Relaxed point defects in AlAsO4 (P2/c)

Each is one defect in a periodic cell, named by the atoms that it adds and removes. Nearby atoms may have rearranged, and its site needn't be the most stable one. Unless it was free, the lattice is the bulk crystal's, which may come from another functional.

One interstitial F atom (Al16As16FO64, charge -1), loosely relaxed in r2SCAN:
97
Lattice="8.5681 -5.2506 -0.1266 -8.5681 -5.2506 0.1266 0.1893 -5.2506 -9.3916" pbc="T T T"
O -0.957 -13.765 -8.96
O -5.07 -11.097 -9.013
O -0.795 -11.082 -9.034
O 3.443 -11.094 -9.042
O -0.951 -8.495 -8.976
O 3.325 -8.5 -9.013
O -0.802 -5.832 -9.04
O -5.247 -8.506 -8.927
As 4.454 -9.631 -8.257
Al 2.304 -7.069 -8.255
As 0.157 -14.916 -8.205
Al 2.299 -12.371 -8.245
Al -1.969 -12.327 -8.188
As -4.125 -9.66 -8.194
As 0.156 -9.645 -8.226
Al -1.989 -7.077 -8.191
O 1.274 -13.764 -7.465
O 5.408 -11.076 -7.454
O 1.279 -8.506 -7.475
O 5.57 -8.483 -7.517
O -3.17 -11.086 -7.376
O 1.154 -11.096 -7.433
O -2.998 -8.513 -7.446
O 1.086 -5.86 -7.399
O -5.243 -9.987 -6.771
O -0.814 -9.937 -6.684
O 3.453 -9.91 -6.743
O 3.289 -7.256 -6.694
O -0.846 -4.666 -6.682
O -0.963 -12.501 -6.633
O -5.227 -7.281 -6.573
O -1.005 -7.256 -6.624
Al 6.553 -8.643 -5.953
As 4.385 -6.061 -5.975
As 0.227 -11.392 -5.911
Al -2.04 -8.69 -5.858
Al 2.277 -8.656 -5.905
As 0.106 -6.104 -5.861
Al -6.251 -8.713 -5.777
As -4.154 -6.099 -5.802
O -3.529 -9.69 -5.259
O 1.358 -12.545 -5.193
O 5.527 -7.195 -5.214
O 1.156 -9.902 -5.094
O 5.363 -9.9 -5.119
O -3.028 -7.235 -5.057
O 1.247 -7.24 -5.129
O 1.071 -4.678 -5.052
O 3.411 -5.854 -4.404
O -0.499 -11.31 -4.327
O -0.995 -8.513 -4.309
O 3.257 -8.492 -4.331
O -5.148 -5.845 -4.277
O -0.891 -5.849 -4.339
O -1.057 -3.258 -4.268
O -5.356 -8.535 -4.15
F -2.245 -10.442 -3.833
As 0.122 -9.696 -3.563
As 4.371 -9.647 -3.589
Al 6.479 -6.952 -3.619
Al -2.059 -7.109 -3.49
Al 2.21 -7.086 -3.546
As 0.057 -4.397 -3.526
As -4.197 -9.7 -3.43
Al -6.343 -7.105 -3.432
O 5.473 -8.491 -2.852
O 1.184 -8.514 -2.795
O 1.147 -3.232 -2.77
O -3.115 -8.503 -2.684
O 1.009 -5.837 -2.706
O 1.117 -11.063 -2.637
O 5.116 -5.952 -2.577
O -3.245 -5.847 -2.646
O -0.873 -9.906 -1.971
O -0.943 -4.661 -1.993
O 3.284 -4.659 -2.014
O -5.37 -7.258 -1.857
O -1.095 -7.257 -1.919
O 3.1 -7.28 -1.94
O -5.196 -4.665 -1.942
O -1.109 -1.962 -1.921
Al 2.133 -8.7 -1.215
As 0.013 -6.094 -1.177
Al -2.136 -3.39 -1.156
Al 2.157 -3.417 -1.207
As 0.035 -0.834 -1.174
Al -2.125 -8.702 -1.132
As -4.252 -6.107 -1.129
As 4.193 -6.131 -1.15
O -3.138 -7.255 -0.365
O 1.101 -7.261 -0.416
O 5.379 -7.267 -0.446
O 0.966 -4.662 -0.359
O 5.224 -4.666 -0.373
O 1.13 -2.003 -0.419
O 0.989 -9.927 -0.322
O -3.299 -4.666 -0.315

One interstitial F atom (Al16As16FO64, charge +1), loosely relaxed in r2SCAN:
97
Lattice="8.5681 -5.2506 -0.1266 -8.5681 -5.2506 0.1266 0.1893 -5.2506 -9.3916" pbc="T T T"
O 3.499 -11.125 -9.088
O -5.114 -11.1 -9.003
O -0.792 -11.124 -9.02
O -0.947 -8.539 -8.963
O 3.33 -8.541 -9.025
O -0.774 -5.859 -9.034
O -0.943 -13.782 -8.938
O -5.221 -8.525 -8.895
As 4.447 -9.697 -8.274
Al 2.268 -7.135 -8.295
As 0.194 -14.932 -8.228
Al -1.991 -12.368 -8.171
Al 2.31 -12.357 -8.233
As -4.08 -9.669 -8.205
As 0.151 -9.702 -8.21
Al -1.962 -7.094 -8.202
O 1.285 -13.778 -7.457
O 5.413 -11.123 -7.456
O 1.269 -8.554 -7.468
O 5.57 -8.558 -7.512
O -3.262 -11.166 -7.445
O 1.101 -11.132 -7.374
O -2.979 -8.536 -7.408
O 1.164 -5.865 -7.4
O 3.446 -9.963 -6.746
O -0.852 -9.943 -6.67
O 3.252 -7.359 -6.719
O -0.792 -4.717 -6.699
O -1.068 -12.516 -6.553
O -5.109 -9.901 -6.612
O -0.947 -7.248 -6.643
O -5.271 -7.287 -6.537
As 4.193 -6.113 -6.074
Al 6.609 -8.834 -5.979
Al 2.231 -8.764 -5.889
Al -1.917 -8.578 -5.863
As 0.168 -6.113 -5.864
As 0.105 -11.379 -5.846
As -4.158 -6.129 -5.792
Al -6.326 -8.663 -5.748
O 1.228 -12.525 -5.11
O -2.869 -10.877 -5.135
O 5.372 -10.004 -5.104
F 5.465 -7.656 -5.144
O 1.267 -7.279 -5.13
O -3.007 -7.244 -5.055
O 1.072 -9.952 -5.037
O 1.101 -4.692 -5.047
O -3.195 -9.55 -4.876
O 3.408 -5.854 -4.441
O -0.81 -11.153 -4.269
O 3.247 -8.541 -4.338
O -5.171 -5.872 -4.266
O -0.855 -5.865 -4.346
O -1.028 -3.303 -4.266
O -5.35 -8.507 -4.167
O -0.995 -8.507 -4.25
As 4.361 -9.701 -3.578
Al 6.521 -7.122 -3.594
As 0.093 -9.675 -3.499
Al -2.056 -7.093 -3.466
Al 2.226 -7.117 -3.548
As 0.085 -4.446 -3.51
Al -6.374 -7.087 -3.404
As -4.264 -9.606 -3.341
O 1.206 -8.526 -2.763
O 5.479 -8.532 -2.836
O 5.29 -5.847 -2.773
O 1.178 -3.282 -2.763
O 1.049 -11.095 -2.665
O 1.04 -5.869 -2.696
O -3.11 -8.489 -2.638
O -3.256 -5.868 -2.625
O -0.929 -9.936 -1.984
O 3.208 -7.276 -1.983
O -0.922 -4.706 -1.989
O 3.319 -4.699 -2.021
O -1.078 -7.277 -1.903
O -5.207 -4.694 -1.931
O -1.091 -2.024 -1.91
O -5.386 -7.288 -1.846
Al 2.18 -8.703 -1.201
As 0.036 -6.133 -1.159
As 4.315 -6.141 -1.214
Al 2.138 -3.452 -1.191
As 0.019 -0.865 -1.173
Al -2.105 -8.69 -1.112
As -4.269 -6.141 -1.106
Al -2.102 -3.463 -1.146
O 5.435 -7.284 -0.491
O 0.984 -9.937 -0.354
O 1.151 -7.282 -0.414
O 5.262 -4.702 -0.413
O 1.113 -2.039 -0.434
O -3.148 -7.282 -0.35
O -3.295 -4.692 -0.313
O 0.976 -4.708 -0.339

One interstitial F atom (Al16As16FO64, atomic moments summing to 0.9 μB), loosely relaxed in r2SCAN:
97
Lattice="8.5681 -5.2506 -0.1266 -8.5681 -5.2506 0.1266 0.1893 -5.2506 -9.3916" pbc="T T T"
O 3.481 -11.088 -9.084
O -0.959 -13.756 -8.96
O -5.074 -11.095 -8.988
O -0.792 -11.088 -9.023
O -0.956 -8.503 -8.96
O 3.322 -8.505 -9.021
O -0.804 -5.83 -9.041
O -5.231 -8.504 -8.908
Al 2.319 -12.349 -8.252
As 4.443 -9.651 -8.276
Al 2.29 -7.076 -8.255
As 0.156 -14.907 -8.209
Al -1.981 -12.33 -8.18
As -4.123 -9.664 -8.166
As 0.157 -9.652 -8.221
Al -1.984 -7.077 -8.185
O 1.271 -13.75 -7.47
O 5.407 -11.082 -7.46
O 1.27 -8.51 -7.471
O 5.56 -8.499 -7.535
O 1.147 -11.092 -7.424
O -2.999 -8.517 -7.416
O 1.094 -5.847 -7.398
O -3.179 -11.086 -7.323
O -5.213 -9.964 -6.708
O -0.819 -9.938 -6.66
O 3.448 -9.918 -6.748
O 3.26 -7.266 -6.695
O -0.848 -4.664 -6.686
O -0.998 -12.487 -6.594
O -5.242 -7.272 -6.566
O -1.001 -7.253 -6.617
Al 6.529 -8.676 -5.964
As 4.339 -6.105 -5.951
As 0.211 -11.382 -5.91
Al 2.265 -8.667 -5.903
As 0.11 -6.097 -5.863
Al -6.291 -8.695 -5.786
Al -2.018 -8.669 -5.839
As -4.159 -6.099 -5.803
O 1.33 -12.523 -5.181
O 5.436 -7.286 -5.202
O 1.13 -9.902 -5.069
O 5.353 -9.919 -5.112
O -3.543 -9.695 -5.135
O -3.031 -7.236 -5.053
O 1.235 -7.243 -5.122
O 1.059 -4.664 -5.051
F -2.057 -10.606 -4.388
O 3.363 -5.844 -4.394
O -0.989 -8.512 -4.277
O 3.232 -8.506 -4.322
O -5.159 -5.842 -4.271
O -0.889 -5.844 -4.336
O -1.081 -3.269 -4.269
O -0.41 -11.374 -4.188
O -5.393 -8.495 -4.162
As 4.354 -9.658 -3.584
Al 6.447 -7.059 -3.618
As 0.157 -9.65 -3.513
Al -2.064 -7.09 -3.486
Al 2.207 -7.076 -3.545
As 0.053 -4.4 -3.522
As -4.293 -9.64 -3.421
Al -6.359 -7.075 -3.415
O 1.202 -8.476 -2.758
O 5.461 -8.5 -2.834
O 1.142 -3.226 -2.767
O -3.098 -8.529 -2.724
O 1.014 -5.827 -2.699
O 5.23 -5.846 -2.716
O 1.149 -11.031 -2.596
O -3.254 -5.845 -2.637
O -0.909 -9.926 -2.016
O 3.17 -7.249 -1.966
O -0.944 -4.667 -1.988
O 3.303 -4.655 -2.029
O -5.367 -7.261 -1.851
O -1.093 -7.256 -1.917
O -5.193 -4.657 -1.923
O -1.11 -1.979 -1.918
Al 2.168 -8.681 -1.196
As 0.019 -6.096 -1.17
As 4.278 -6.105 -1.209
Al 2.141 -3.411 -1.198
As 0.025 -0.839 -1.166
Al -2.121 -8.686 -1.143
As -4.257 -6.103 -1.113
Al -2.126 -3.415 -1.142
O 5.409 -7.252 -0.479
O -3.142 -7.254 -0.364
O 1.13 -7.249 -0.421
O 0.966 -4.663 -0.354
O 5.244 -4.664 -0.413
O 1.123 -2.003 -0.414
O 0.97 -9.91 -0.333
O -3.298 -4.673 -0.287
